Relaxed surfaces of Zn9O8F2 (P-4m2)

Miller indices refer to the conventional cell with roughly a = 3.3 Å, c = 21.4 Å. A slab's termination, or an adsorbate's site, needn't be the most stable one. Unless it was free, the lattice is the bulk crystal's, which may come from another functional.

A (001) slab (2 F, 8 O and 9 Zn atoms), relaxed in r2SCAN:
19
Lattice="3.2524 0 0 0 3.2524 0 0 0 33.8175" pbc="T T F"
F 1.626 0 6.974
Zn 0 0 7.969
O 0 1.626 9.073
Zn 1.626 1.626 10.192
O 1.626 0 11.311
Zn 0 0 12.431
O 0 1.626 13.55
Zn 1.626 1.626 14.67
O 1.626 0 15.789
Zn 0 0 16.909
O 0 1.626 18.028
Zn 1.626 1.626 19.148
O 1.626 0 20.267
Zn 0 0 21.387
O 0 1.626 22.506
Zn 1.626 1.626 23.626
O 1.626 0 24.745
Zn 0 0 25.849
F 0 1.626 26.843
